Relaxed structures: amorphous SiO2/HfO2 with an oxide layer of 75% Dy and 25% Bi

Each slab has the added oxide between SiO2 below and HfO2 above. Learned potentials melted, quenched and relaxed it. DFT then relaxed only its middle, for up to 12 steps.

A slab (Bi2Dy6Hf24O108Si24), relaxed in r2SCAN:
164
Lattice="10.5 0 0 0 10.5 0 0 0 29" pbc="T T F"
O 7.487 4.775 5.023
O 4.785 4.361 5.133
O 6.222 2.207 5.295
O 2.153 3.563 5.492
O 9.976 4.324 5.457
O 9.567 6.902 5.488
Si 6.265 3.812 5.581
O 1.538 8.068 5.708
O 0.274 1.742 5.782
Si 8.825 5.439 5.786
O 8.296 1.01 5.949
O 9.984 9.557 5.877
O 6.051 10.086 5.855
Si 0.625 3.317 6.027
Si 3.409 4.463 6.015
O 2.889 5.972 6.037
O 4.306 8.141 6.112
Si 10.488 8.053 6.226
Si 6.728 1.001 6.279
Si 9.77 0.587 6.37
Si 2.859 7.511 6.477
Si 5.507 8.925 6.858
O 6.395 3.799 7.202
O 8.242 5.737 7.272
O 6.797 7.999 7.296
O 3.838 4.085 7.549
O 0.604 3.731 7.581
O 6.477 1.127 7.907
O 0.049 7.833 7.878
O 9.853 0.628 7.977
Si 7.15 6.618 8.09
O 2.609 7.785 8.061
Si 5.287 4.387 8.211
O 4.895 9.647 8.177
O 5.663 5.964 8.278
Si 1.283 8.233 8.835
Si 5.809 0.154 9.029
O 1.313 9.819 9.147
Si 0.701 3.584 9.197
Si 0.362 0.638 9.275
O 1.188 2.032 9.38
O 5.444 3.686 9.627
O 7.564 7.042 9.585
O 6.892 9.721 9.824
O 9.753 3.82 9.894
O 4.854 1.062 9.951
O 1.676 4.715 9.968
O 1.162 7.34 10.166
Si 7.596 8.397 10.442
O 9.187 8.627 10.613
O 10.143 0.486 10.735
Si 5.339 2.457 10.662
Si 1.26 5.947 10.982
O 6.721 2.001 11.329
Si 9.514 4.163 11.502
Si 9.874 9.671 11.616
O 4.159 2.944 11.665
O 10.411 5.525 11.736
O 3.292 9.057 11.734
O 7.981 4.431 11.975
O 7.007 8.205 11.961
O 2.196 6.599 12.243
O 0.644 8.984 12.341
O 9.939 2.894 12.406
Si 2.104 8.276 12.416
O 8.802 9.947 12.838
Bi 7.812 2.588 13.016
Si 4.052 2.925 13.272
Si 7.437 9.071 13.263
Dy 4.235 9.988 13.438
O 3.345 1.494 13.697
O 6.338 10.145 13.735
O 5.562 3.125 13.854
O 3.087 4.045 13.969
O 2.477 8.439 14.053
Dy 3.595 6.291 14.47
O 5.098 7.827 14.488
O 7.819 8.27 14.646
Dy 2.117 2.419 15.434
Bi 9.524 9.587 15.529
O 8.065 3.516 15.762
O 0.344 3.673 15.806
O 4.195 9.903 15.835
Hf 6.023 8.876 15.919
O 1.167 0.351 15.995
Dy 5.849 3.467 15.987
O 4.648 5.294 15.984
O 0.504 8.058 16.045
Hf 2.276 9.046 16.037
O 4.144 2.159 16.234
O 7.574 10.297 16.289
Si 9.453 3.424 16.541
O 2.867 7.16 16.674
O 6.005 7.472 17.45
O 9.495 2.046 17.517
Dy 0.69 6.251 17.472
Hf 4.221 0.994 17.801
O 6.142 2.009 17.784
O 2.242 2.054 17.811
O 9.428 4.582 17.762
O 9.293 7.325 17.822
O 2.465 4.816 17.902
Hf 4.188 5.869 17.877
O 9.563 10.006 17.936
O 5.905 4.637 18.012
O 2.501 9.913 17.97
O 5.793 10.021 17.971
Hf 0.748 0.739 18.243
Hf 7.669 0.67 18.166
Dy 7.641 6.048 18.188
O 0.911 7.53 19.221
O 4.119 7.446 19.263
O 4.194 2.223 19.431
Hf 2.397 3.475 19.426
Hf 9.457 8.527 19.403
Hf 5.861 8.63 19.446
Hf 5.985 3.297 19.508
Hf 9.488 3.416 19.549
O 7.819 2.192 19.607
Hf 2.524 8.675 19.591
O 0.596 2.162 19.663
O 7.587 7.534 19.732
O 7.699 9.996 19.825
O 0.665 4.689 19.933
O 4.17 4.724 19.889
O 0.741 9.989 19.927
O 7.742 4.698 19.955
O 4.207 9.925 20.006
O 2.448 3.567 21.591
O 5.951 3.564 21.589
O 9.445 3.566 21.588
O 2.453 8.817 21.595
O 5.946 8.815 21.589
O 9.447 8.815 21.592
O 2.448 0.845 21.787
O 5.946 0.843 21.788
O 9.448 0.842 21.785
O 2.449 6.095 21.786
O 5.949 6.092 21.783
O 9.449 6.094 21.786
Hf 0.697 4.982 22.073
Hf 4.198 4.981 22.072
Hf 7.697 4.981 22.072
Hf 0.698 10.232 22.076
Hf 4.197 10.23 22.077
Hf 7.696 10.231 22.074
Hf 2.448 2.318 23.176
Hf 5.947 2.318 23.176
Hf 9.447 2.318 23.173
Hf 2.45 7.566 23.178
Hf 5.949 7.567 23.174
Hf 9.448 7.567 23.177
O 0.695 3.614 23.547
O 4.199 3.613 23.547
O 7.698 3.615 23.55
O 7.695 8.864 23.548
O 0.697 1.173 23.6
O 4.196 1.171 23.602
O 7.698 1.172 23.598
O 0.699 6.421 23.6
O 4.199 6.419 23.598
O 7.699 6.421 23.598
O 0.697 8.863 23.551
O 4.201 8.862 23.553

A slab (Bi2Dy6Hf24O108Si24), relaxed in r2SCAN:
164
Lattice="10.5 0 0 0 10.5 0 0 0 29" pbc="T T F"
O 8.751 1.072 5.043
O 0.899 1.515 5.16
O 9.747 3.645 5.25
O 7.981 8.925 5.321
O 6.188 0.344 5.521
O 9.071 6.394 5.527
O 3.649 1.097 5.575
Si 9.928 2.061 5.631
Si 7.746 10.481 5.76
O 7.373 4.471 5.899
Si 8.949 4.845 6.032
Si 2.13 1.106 6.158
Si 8.864 7.868 6.202
O 10.311 8.581 6.281
Si 5.07 1.144 6.373
O 5.533 2.681 6.539
O 1.906 10.106 6.735
Si 6.373 3.944 7.05
O 9.815 1.931 7.26
O 2.064 2.247 7.292
O 8.029 0.079 7.366
O 5.334 5.141 7.391
Si 0.784 9.171 7.418
O 9.45 4.824 7.589
O 8.181 7.773 7.687
O 4.922 0.519 7.873
O 1.421 7.861 8.104
Si 9.256 0.728 8.198
O 7.304 3.575 8.344
O 10.433 10.126 8.43
O 3.167 4.187 8.54
Si 4.35 5.271 8.659
O 3.718 6.763 8.739
Si 2.384 2.801 8.755
Si 8.513 4.531 8.883
Si 7.749 7.479 9.244
Si 2.669 7.923 9.18
Si 4.213 0.31 9.3
O 3.381 9.396 9.274
O 8.074 5.936 9.424
O 3.256 1.622 9.538
O 1.005 2.931 9.541
O 9.221 1.364 9.715
O 6.211 7.566 9.802
O 5.178 5.061 9.999
O 9.225 3.89 10.169
O 8.701 8.346 10.243
Si 10.14 2.59 10.302
O 5.436 0.258 10.374
O 1.828 7.729 10.579
Si 5.622 6.382 10.873
O 6.845 5.851 11.725
O 4.351 6.828 11.748
Si 6.179 0.369 11.805
Si 8.826 8.922 11.759
O 10.459 9.486 11.788
O 0.094 2.464 11.883
Si 1.361 8.545 11.881
O 7.58 9.991 11.904
O 2.5 9.693 12.223
O 6.576 1.871 12.286
O 1.867 4.498 12.734
O 5.006 10.451 12.89
Si 0.511 3.722 12.984
O 8.857 7.882 12.985
O 1.305 7.584 13.172
O 9.766 4.691 13.338
Dy 7.934 5.941 13.398
Dy 3.115 6.204 13.37
Dy 0.804 0.664 13.534
Si 3.607 9.865 13.483
O 4.099 8.45 14.18
Bi 6.249 2.113 14.341
O 4.225 2.626 14.258
O 0.487 2.713 14.306
O 6.103 6.774 14.293
O 2.708 0.249 14.451
O 9.896 10.087 14.634
O 7.219 4.072 14.712
Dy 10.332 7.931 15.014
Si 5.555 8.151 14.968
O 6.531 9.419 15.086
O 3.804 5.012 15.169
Si 3.675 3.433 15.57
Bi 9.513 3.862 15.602
O 8.712 6.505 15.933
Dy 5.922 5.361 16.061
O 1.629 7.49 16.105
Dy 8.254 10.281 16.118
O 8.727 2 16.275
O 2.355 2.977 16.385
O 5.191 7.487 16.401
O 4.944 3.27 16.648
O 9.592 8.818 16.989
O 10.447 3.529 17.93
Hf 8.693 7.298 17.911
O 7.105 0.827 18.021
O 6.853 6.061 18.009
Hf 2.006 7.414 17.966
O 7.034 8.644 18.02
O 0.052 0.939 18.078
O 3.596 1.222 18.145
Hf 1.704 2.191 18.125
O 7.167 3.417 18.099
O 3.635 6.125 18.061
O 3.631 8.777 18.094
O 0.103 6.404 18.164
Hf 5.484 2.173 18.332
Hf 8.838 2.263 18.416
Hf 5.287 7.614 18.434
O 1.569 8.963 19.325
O 1.994 3.718 19.383
Hf 0.075 4.951 19.538
Hf 3.53 10.192 19.539
O 5.147 3.718 19.566
Hf 7.097 4.829 19.616
O 8.926 8.926 19.624
Hf 7.129 9.987 19.61
Hf 0.02 10.12 19.631
Hf 3.55 4.987 19.685
O 8.881 3.72 19.892
O 8.723 6.205 19.91
O 5.321 9.035 19.907
O 1.811 0.978 20.031
O 5.359 1.01 20.036
O 8.763 0.986 20.057
O 1.84 6.2 20.069
O 5.32 6.252 20.092
O 0.066 5.098 21.716
O 3.557 5.091 21.713
O 7.059 5.092 21.711
O 0.058 10.347 21.711
O 3.559 10.343 21.708
O 7.063 10.341 21.709
O 0.061 2.376 21.902
O 3.56 2.369 21.905
O 7.062 2.368 21.905
O 0.062 7.624 21.904
O 3.56 7.617 21.907
O 7.062 7.618 21.905
Hf 1.808 1.257 22.191
Hf 5.31 1.255 22.192
Hf 8.812 1.256 22.194
Hf 1.81 6.505 22.199
Hf 5.31 6.504 22.196
Hf 8.813 6.507 22.195
Hf 0.062 3.841 23.297
Hf 3.56 3.84 23.296
Hf 7.061 3.839 23.294
Hf 0.062 9.094 23.295
Hf 3.562 9.091 23.293
Hf 7.063 9.091 23.294
O 1.809 2.692 23.72
O 5.311 2.692 23.719
O 8.813 2.692 23.722
O 1.811 5.135 23.675
O 5.309 5.133 23.669
O 8.808 5.133 23.666
O 1.811 7.945 23.723
O 5.311 7.943 23.719
O 8.812 7.942 23.722
O 1.809 10.386 23.663
O 5.31 10.384 23.665
O 8.809 10.384 23.669

A slab (Bi2Dy6Hf24O108Si24), relaxed in r2SCAN:
164
Lattice="10.5 0 0 0 10.5 0 0 0 30" pbc="T T F"
O 8.5 3.417 5.235
O 6.526 1.433 5.753
Si 7.221 2.867 6.155
O 3.839 0.305 6.323
O 5.876 3.805 6.367
Si 9.366 3.855 6.625
Si 5.399 0.698 6.72
O 0.466 3.497 6.845
O 9.153 5.465 6.777
O 6.089 9.77 6.987
O 1.533 9.385 7.174
Si 2.679 0.043 7.471
O 8.234 2.994 7.507
O 3.312 3.668 7.468
O 7.688 7.738 7.565
O 1.906 1.447 7.703
Si 4.943 3.433 7.678
Si 1.785 3.06 7.77
O 5.182 1.82 7.91
Si 8.811 6.591 7.898
O 10.291 7.312 8.09
Si 6.584 8.789 8.155
Si 1.046 8.331 8.353
O 2.461 7.602 8.796
O 5.242 8.067 8.777
O 3.459 9.999 8.817
O 5.672 4.279 8.858
O 8.081 5.749 9.095
O 7.314 9.8 9.204
O 1.367 3.552 9.266
Si 3.756 8.474 9.349
O 0.505 9.265 9.567
Si 6.907 4.812 9.761
O 7.65 3.509 10.289
O 1.113 5.721 10.476
Si 2.016 4.373 10.565
Si 7.403 9.998 10.809
O 3.542 4.929 10.908
O 3.812 8.646 10.927
O 6.151 5.608 10.96
Si 10.371 8.918 11.044
O 7.16 1.038 11.078
O 9.79 7.362 11.312
O 8.919 9.642 11.322
Si 7.867 2.444 11.458
O 9.47 2.32 11.613
O 6.401 8.997 11.705
O 1.514 3.425 11.771
Si 0.265 6.115 11.779
Si 4.799 5.476 11.883
Si 4.798 8.602 12.203
O 0.927 9.146 12.235
O 9.898 4.843 12.287
Si 0.029 3.269 12.429
O 4.748 7 12.552
O 7.091 2.923 12.776
O 1.273 6.667 12.901
O 4.994 4.41 13.072
O 4.654 1.799 13.223
O 4.345 9.681 13.311
Dy 8.193 8.159 13.428
Si 5.674 3.005 13.603
Si 1.106 8.155 13.588
O 2.124 0.824 13.705
Si 3.688 0.662 13.904
O 0.065 2.814 13.914
O 10.16 8.193 14.323
O 7.803 9.919 14.471
O 7.451 6.629 14.646
O 2.213 8.361 14.692
Bi 8.525 4.655 14.847
O 6.106 2.997 15.135
Dy 0.734 1.335 15.376
O 3.863 0.709 15.546
O 10.225 5.574 15.588
Si 7.508 9.648 16.03
O 5.985 9.117 16.232
O 9.598 2.869 16.264
O 4.353 7.017 16.324
Dy 3.465 9.102 16.308
O 1.831 2.848 16.471
Dy 0.115 7.591 16.594
O 8.489 8.42 16.646
Dy 6.616 6.94 16.745
O 1.938 5.803 16.776
O 1.268 9.871 16.837
Dy 7.325 2.494 16.886
O 4.413 4.456 16.904
O 7.799 4.814 16.875
O 8.007 0.335 17.022
Hf 0.423 4.265 17.008
Si 3.521 5.83 17.045
Hf 3.775 2.377 17.122
O 5.503 1.609 17.648
O 9.992 6.008 18.237
O 3.014 0.933 18.438
O 3.71 6.148 18.65
O 3.07 8.703 18.634
O 6.924 8.483 18.733
O 10.408 8.535 18.72
O 10.159 3.519 18.787
O 6.692 5.979 18.825
Hf 8.642 9.705 18.832
O 3.517 3.384 18.904
O 6.834 3.467 18.91
Hf 8.52 4.838 19.043
Hf 1.464 10.042 18.978
Bi 5.241 10.156 18.962
O 10.071 0.646 19.13
Hf 5.061 4.747 19.29
O 7.347 0.548 19.649
Hf 3.235 7.389 20.299
Hf 3.178 2.118 20.408
Hf 10.472 2.292 20.374
O 1.588 6.274 20.387
Hf 10.419 7.254 20.357
Hf 6.765 7.365 20.414
O 1.576 0.927 20.531
Hf 6.692 2.191 20.484
O 4.933 1.051 20.55
O 8.61 6.158 20.552
O 5.017 6.195 20.719
O 8.604 8.766 20.747
O 8.567 3.263 20.808
O 5.099 8.727 20.778
O 1.535 8.784 20.778
O 1.562 3.416 20.884
O 5.092 3.521 20.905
O 3.315 2.33 22.502
O 6.812 2.334 22.505
O 10.318 2.338 22.501
O 3.317 7.582 22.493
O 6.816 7.586 22.498
O 10.316 7.588 22.502
O 3.316 4.856 22.689
O 6.818 4.861 22.692
O 10.315 4.865 22.699
O 3.318 10.109 22.696
O 6.818 10.113 22.691
O 10.318 10.114 22.688
Hf 1.563 3.746 22.984
Hf 5.066 3.741 22.983
Hf 8.567 3.748 22.986
Hf 1.567 8.996 22.98
Hf 5.068 8.995 22.98
Hf 8.568 8.997 22.98
Hf 3.317 1.079 24.087
Hf 6.818 1.079 24.086
Hf 10.318 1.081 24.082
Hf 3.318 6.33 24.077
Hf 6.817 6.332 24.081
Hf 10.317 6.335 24.087
O 1.563 2.373 24.459
O 5.062 2.374 24.462
O 8.569 2.373 24.456
O 1.569 5.184 24.51
O 5.067 5.183 24.504
O 8.565 5.185 24.515
O 1.569 7.625 24.453
O 5.066 7.624 24.451
O 8.566 7.626 24.454
O 1.565 10.431 24.509
O 5.07 10.432 24.508
O 8.568 10.431 24.508

A slab (Bi2Dy6Hf24O108Si24), relaxed in r2SCAN:
164
Lattice="10.5 0 0 0 10.5 0 0 0 29" pbc="T T F"
O 8.848 3.365 5.141
O 1.021 2.878 5.161
O 9.662 0.844 5.292
O 3.728 3.622 5.327
O 1.872 5.429 5.348
O 8.934 8.699 5.289
O 8.555 5.945 5.371
O 5.6 1.878 5.629
O 6.349 4.383 5.623
Si 10.038 2.383 5.681
Si 2.183 3.877 5.757
Si 7.954 4.515 5.887
O 3.03 7.819 5.975
Si 8.817 10.15 6.024
Si 5.149 3.364 6.075
Si 9.135 7.288 6.09
O 4.617 9.996 6.144
O 7.244 10.468 6.14
Si 1.817 6.752 6.303
O 0.26 7.228 6.268
Si 5.798 0.552 6.52
Si 4.233 8.568 6.81
O 5.679 7.827 7.005
O 10.024 2.492 7.309
O 2.139 3.711 7.378
O 8.223 7.359 7.449
O 8.171 4.303 7.503
O 9.385 9.998 7.525
O 4.959 3.397 7.703
O 2.187 6.271 7.815
O 5.723 0.973 8.102
Si 6.803 7.678 8.174
Si 9.48 3.697 8.251
O 3.749 8.803 8.324
O 1.15 9.013 8.322
O 0.044 4.913 8.354
Si 1.66 4.864 8.41
Si 10.202 9.527 8.806
Si 5.318 2.333 8.863
O 6.478 6.325 9.036
O 6.873 8.908 9.204
Si 2.466 8.758 9.296
O 10.352 0.352 9.745
O 6.603 2.799 9.71
O 9.273 3.181 9.744
O 2.421 4.801 9.844
O 9.373 8.449 9.76
O 4.12 2.167 9.964
O 2.471 7.396 10.136
O 2.534 9.901 10.449
Si 7.909 8.717 10.458
Si 6.291 6.118 10.617
Si 3.029 6.026 10.783
O 4.689 6.068 10.885
Bi 10.092 1.868 11.117
Si 6.902 3.168 11.248
O 6.96 4.796 11.307
O 7.271 7.34 11.271
O 7.933 9.948 11.429
Si 4.108 2.194 11.588
O 8.095 2.334 11.949
O 5.622 2.551 12.123
Si 2.796 9.96 12.054
O 3.758 0.765 12.242
O 3.078 3.286 12.173
O 2.424 5.89 12.245
O 3.539 8.72 12.713
O 1.335 10.232 12.792
Dy 7.389 0.431 13.248
O 9.569 0.739 13.734
Si 2.653 3.749 13.685
O 1.031 3.955 13.74
Dy 7.931 7.121 13.684
O 9.925 8.502 13.708
Si 0.091 9.981 13.817
O 6.849 8.929 13.924
Bi 2.654 7.194 13.961
O 3.482 4.96 14.402
O 6.65 5.575 14.374
O 3.026 2.463 14.632
O 10.123 6.03 14.742
Si 0.136 4.533 15.014
O 6.202 0.762 15.063
O 9.38 3.518 15.218
O 4.419 7.331 15.311
O 0.478 9.975 15.422
Hf 4.64 1.796 15.585
Hf 5.162 5.435 15.558
Hf 10.204 7.936 15.779
Dy 5.696 9.112 15.789
O 5.708 3.46 15.89
O 8.151 7.481 15.854
Dy 0.018 1.701 15.977
O 3.813 10.479 15.993
O 1.47 7.263 16.187
O 1.128 4.076 16.279
Dy 7.745 3.917 16.752
O 8.877 1.972 17.35
O 6.35 5.776 17.261
O 1.63 1.603 17.471
O 4.154 2 17.628
O 3.792 5.16 17.568
O 9.579 8.469 17.63
Hf 2.452 3.515 17.742
O 9.071 5.436 17.702
Hf 3.025 0.073 17.838
O 4.154 8.768 17.792
O 6.706 8.872 17.82
Dy 2.667 7.165 17.937
Hf 7.882 7.189 17.914
O 1.633 9.342 18.462
O 6.46 3.566 18.827
O 1.292 4.13 19.07
Hf 5.279 5.275 19.144
O 6.808 0.85 19.233
Hf 8.581 1.677 19.259
O 1.017 6.886 19.269
Hf 5.383 8.638 19.348
Hf 5.235 2.01 19.388
Hf 10.226 5.284 19.363
Hf 0.006 8.692 19.37
O 6.498 6.917 19.492
O 4.104 0.143 19.658
O 3.982 3.634 19.792
O 4.036 7.032 19.779
O 9.075 7.119 19.802
O 9.416 10.476 19.793
O 9.097 3.561 19.851
O 5.175 1.818 21.479
O 10.422 1.815 21.459
O 5.172 5.316 21.478
O 10.422 5.31 21.463
O 5.175 8.812 21.477
O 10.422 8.815 21.461
O 2.646 1.814 21.666
O 7.893 1.811 21.663
O 2.648 5.31 21.669
O 7.893 5.312 21.656
O 2.649 8.815 21.668
O 7.894 8.811 21.653
Hf 9.011 0.061 21.94
Hf 9.011 3.562 21.941
Hf 9.013 7.061 21.941
Hf 3.763 0.065 21.961
Hf 3.764 3.562 21.964
Hf 3.765 7.063 21.961
Hf 1.17 1.811 23.049
Hf 1.174 8.812 23.049
Hf 6.429 1.81 23.06
Hf 1.174 5.309 23.051
Hf 6.43 5.311 23.058
Hf 6.431 8.809 23.056
O 5.134 0.065 23.433
O 10.378 0.067 23.415
O 5.135 3.566 23.438
O 10.38 3.561 23.416
O 5.134 7.063 23.437
O 10.381 7.062 23.415
O 2.319 0.062 23.482
O 7.577 0.056 23.474
O 2.322 3.559 23.485
O 7.578 3.562 23.474
O 2.32 7.062 23.478
O 7.578 7.061 23.472

A slab (Bi2Dy6Hf24O108Si24), relaxed in r2SCAN:
164
Lattice="10.5 0 0 0 10.5 0 0 0 30" pbc="T T F"
O 0.058 4.29 5.465
O 0.013 8.662 5.457
O 8.322 10.027 5.536
O 9.067 2.102 5.574
O 1.52 6.485 5.708
O 8.272 7.332 5.731
O 2.605 4.09 5.83
O 2.578 8.879 5.797
O 6.614 1.457 5.855
O 8.034 4.657 5.928
Si 9.26 3.594 6.134
Si 9.034 8.709 6.107
Si 8.101 0.973 6.21
Si 1.323 4.971 6.205
Si 1.286 8.006 6.186
O 4.821 10.1 6.221
O 4.25 2.17 6.314
O 4.728 7.453 6.351
Si 3.943 8.838 6.647
Si 5.319 1.043 6.711
Si 3.852 3.66 6.743
O 4.949 4.838 6.653
Si 8.076 6.075 6.735
Si 5.199 6.271 7.357
O 6.773 6.34 7.619
O 9.126 8.83 7.731
O 8.233 0.871 7.833
O 9.481 3.463 7.752
O 1.112 4.947 7.833
O 9.29 6.03 7.816
O 1.049 8.034 7.798
O 3.565 8.89 8.226
O 5.707 0.946 8.301
O 3.523 3.583 8.303
Si 10.117 4.784 8.456
Si 10.39 8.672 8.734
O 4.507 6.543 8.805
Si 7.152 0.854 9.052
O 1.491 1.993 9.08
O 0.312 10.145 9.172
Si 3.751 7.854 9.457
Si 2.861 2.934 9.586
O 7.15 9.908 9.797
O 7.26 4.459 9.999
O 10.164 5.127 10.009
Si 1.164 0.661 10.091
O 6.902 7.325 10.12
O 9.983 7.792 10.087
O 7.255 1.899 10.235
O 3.976 2.034 10.277
O 4.829 8.782 10.337
O 2.565 7.522 10.434
O 2.824 4.26 10.619
Si 6.442 8.756 10.678
Si 6.865 5.837 10.761
O 2.401 10.359 10.767
Si 9.729 6.402 10.921
Si 7.733 3.228 11.012
Dy 4.375 0.335 11.273
O 0.243 1.07 11.348
O 5.351 5.582 11.291
O 9.233 3.23 11.451
Si 3.939 4.824 11.664
O 8.262 6.074 11.651
O 0.16 6.351 12.229
O 6.368 9.191 12.223
O 6.886 3.369 12.406
Dy 1.689 7.889 12.39
O 3.241 5.955 12.632
O 4.303 3.635 12.702
Si 10.41 0.475 12.83
O 5.435 1.284 13.029
O 8.899 10.46 12.961
Dy 10.147 4.147 13.12
Si 5.607 2.893 13.295
O 0.912 9.762 13.252
O 1.654 4.132 13.728
Dy 7.03 0.004 13.848
O 10.491 1.868 13.766
Si 2.553 5.394 14.034
O 1.758 6.778 14.423
O 5.866 3.181 14.841
O 9.492 4.106 15.307
O 3.565 5.197 15.304
O 8.565 0.822 15.838
O 6.047 10.341 15.835
Bi 10.272 2.107 15.859
O 3.641 8.326 16.083
Bi 10.158 8.915 16.29
Dy 5.092 4.228 16.499
Dy 2.388 6.683 16.564
O 6.141 6.14 16.805
O 0.099 6.939 16.809
Hf 4.344 9.87 16.848
O 2.84 0.647 16.857
O 1.251 4.554 16.878
Hf 9.812 5.002 17.11
O 8.299 8.823 17.278
Hf 7.362 0.414 17.409
O 8.972 3.227 17.802
O 6.183 1.902 17.949
O 3.854 3.047 18.03
Hf 6.917 7.388 17.963
O 0.495 9.756 18.054
O 3.462 5.643 18.225
O 6.035 9.406 18.223
O 8.453 6.149 18.398
Hf 2.13 3.905 18.552
Hf 2.087 0.52 18.689
O 0.917 2.224 18.693
O 3.551 9.534 18.804
O 8.793 0.682 18.966
O 0.155 4.627 19.182
Hf 5.044 2.281 19.562
Hf 9.517 2.657 19.638
O 5.723 7.331 19.656
O 10.266 7.791 19.919
Hf 9.9 9.691 19.907
O 3.255 1.463 20.13
Hf 4.25 5.846 20.082
Hf 9.524 5.968 20.121
Hf 5.031 9.318 20.126
O 5.567 4.07 20.245
O 6.005 0.592 20.39
O 2.743 4.402 20.441
O 0.998 0.071 20.485
O 8.383 4.221 20.646
O 3.031 7.165 20.856
O 8.724 1.686 21.401
O 0.655 2.441 21.556
O 0.48 5.588 21.745
O 3.737 9.83 21.663
O 8.739 6.616 21.825
O 5.323 5.83 21.941
O 8.911 9.446 21.88
O 6.227 9.204 22.022
Hf 2.116 0.653 22.222
Hf 1.83 3.999 22.186
Hf 6.814 4.311 22.207
Hf 7.256 0.55 22.289
O 6.119 2.389 22.362
Hf 1.722 7.26 22.444
O 1.264 9.229 22.558
O 3.143 2.549 22.713
Hf 7.394 7.733 22.969
Hf 9.814 2.235 23.132
O 2.758 5.455 23.192
O 8.447 3.73 23.254
Hf 9.602 5.542 23.349
Hf 4.602 9.369 23.425
Hf 9.987 9.513 23.591
O 0.635 0.785 23.742
O 7.324 5.806 23.656
O 3.305 7.783 23.651
O 8.636 0.691 23.798
Hf 4.729 2.14 23.795
O 0.41 3.923 23.775
Hf 4.612 6.043 23.756
O 0.186 7.202 23.835
O 5.92 0.45 23.915
O 3.407 0.432 23.955
O 5.691 7.755 24.189
O 5.06 4.09 24.27
O 8.453 8.491 24.362

A slab (Bi2Dy6Hf24O108Si24), relaxed in r2SCAN:
164
Lattice="10.5 0 0 0 10.5 0 0 0 29" pbc="T T F"
O 4.976 3.59 5.351
O 7.311 4.863 5.402
O 5.118 6.359 5.411
O 6.064 8.851 5.463
O 5.819 0.955 5.552
O 8.28 0.032 5.683
O 0.345 1.408 5.729
O 8.697 2.614 5.657
O 3.318 1.573 5.829
Si 5.746 4.946 5.867
Si 4.845 2.131 6.103
Si 5.002 7.804 6.141
O 3.46 8.271 6.066
Si 6.719 10.214 6.088
Si 9.296 1.217 6.233
Si 8.514 4.124 6.214
O 9.864 5.05 6.16
Si 1.825 1.175 6.407
O 1.703 10.051 6.412
O 1.164 7.209 6.618
Si 2.095 8.552 6.893
Si 0.31 5.913 7.192
O 5.679 4.941 7.5
O 5.481 2.404 7.613
O 1.847 2.175 7.695
O 7.958 3.794 7.711
O 5.318 7.782 7.74
O 6.62 9.999 7.725
O 9.252 0.925 7.862
O 1.253 4.799 7.924
Si 6.4 3.652 8.184
O 9.771 6.56 8.217
O 2.117 8.838 8.491
Si 1.799 3.466 8.673
Si 5.643 9.071 8.674
O 8.858 8.914 8.891
O 4.357 10.012 8.992
Si 9.033 0.032 9.2
O 3.2 3.713 9.471
Si 9.466 7.51 9.464
Si 2.838 9.811 9.549
O 6.59 3.558 9.739
O 2.379 0.823 9.886
O 0.774 2.903 9.854
O 10.422 0.278 10.011
O 6.157 8.534 10.086
O 7.891 0.632 10.203
O 0.375 7.665 10.241
O 8.394 6.762 10.396
Si 0.967 1.414 10.469
O 2.44 9.18 11.032
Si 3.525 3.753 11.103
O 4.173 7.156 11.225
Si 6.439 3.77 11.311
O 4.981 4.398 11.466
Si 5.468 8.126 11.512
Si 1.086 8.32 11.519
O 2.581 4.968 11.649
Si 7.883 1.263 11.718
O 9.173 2.235 11.935
O 6.62 2.283 11.948
O 3.482 2.364 11.858
O 7.491 4.813 11.947
Si 7.941 6.387 11.894
O 1.044 1.459 12.129
Si 3.179 6.353 12.239
O 6.621 7.28 12.297
O 0.085 9.201 12.343
O 5.04 9.436 12.33
O 1.727 7.155 12.482
Dy 3.391 0.393 12.706
O 7.876 0.155 12.873
Si 10.418 2.359 12.99
O 9.035 6.641 13.017
O 0.239 3.853 13.375
O 3.839 6.261 13.67
Dy 0.217 5.877 14.197
Dy 10.484 9.802 14.306
O 2.139 9.993 14.339
O 10.052 1.553 14.394
Bi 6.57 10.044 14.483
O 4.596 0.264 14.573
Bi 7.344 6.383 15.14
O 8.912 5.005 15.322
O 0.029 7.969 15.429
Dy 8.55 2.875 15.522
O 6.952 1.31 15.655
O 5.92 4.94 15.746
Dy 3.735 5.925 15.699
O 1.624 5.167 15.83
O 5.243 8.174 15.811
Hf 3.51 9.422 15.783
O 2.586 7.691 16.336
O 2.17 10.06 17.214
O 9.954 2.993 17.279
O 7.394 6.611 17.332
Hf 0.761 8.251 17.331
O 7.4 3.077 17.44
O 10.003 9.919 17.353
O 4.699 10.107 17.443
O 2.131 2.957 17.498
O 4.895 2.984 17.542
O 7.225 9.868 17.469
Hf 0.856 4.565 17.557
Dy 0.852 1.226 17.747
Hf 6.204 1.266 17.659
O 4.786 6.391 17.692
O 10.364 6.431 17.658
Hf 6.058 8.253 17.802
Hf 6.103 4.69 17.852
O 2.344 5.009 18.852
Hf 3.503 2.945 18.998
Hf 8.831 6.522 19.018
O 2.285 8.198 18.979
Hf 8.71 9.916 18.977
Hf 3.404 10.04 19.049
O 7.585 1.234 19.123
Hf 8.751 3.006 19.053
O 7.617 4.817 19.221
Hf 3.451 6.602 19.163
O 2.348 1.197 19.34
O 7.577 8.163 19.272
O 4.871 1.223 19.438
O 10.097 8.284 19.415
O 10.043 1.262 19.482
O 10.146 4.595 19.451
O 4.838 4.654 19.531
O 4.844 8.322 19.473
O 3.712 2.982 21.148
O 8.963 2.977 21.147
O 3.715 6.474 21.143
O 8.962 6.479 21.143
O 3.712 9.991 21.14
O 8.961 9.99 21.139
O 0.988 2.98 21.346
O 6.238 2.976 21.337
O 0.985 6.477 21.34
O 6.236 6.473 21.343
O 0.985 9.981 21.336
O 6.235 9.976 21.34
Hf 5.119 1.227 21.629
Hf 10.369 1.23 21.631
Hf 5.12 4.723 21.634
Hf 10.371 4.726 21.634
Hf 5.125 8.225 21.63
Hf 10.372 8.229 21.627
Hf 2.456 2.978 22.734
Hf 7.703 2.974 22.729
Hf 2.457 6.477 22.725
Hf 7.707 6.473 22.728
Hf 2.456 9.981 22.724
Hf 7.708 9.978 22.725
O 3.745 1.23 23.102
O 8.994 1.226 23.104
O 3.747 4.728 23.106
O 8.995 4.729 23.103
O 1.31 8.229 23.148
O 3.749 8.23 23.096
O 8.999 8.231 23.096
O 1.303 1.227 23.158
O 6.552 1.227 23.154
O 1.307 4.731 23.16
O 6.555 4.722 23.159
O 6.56 8.225 23.155
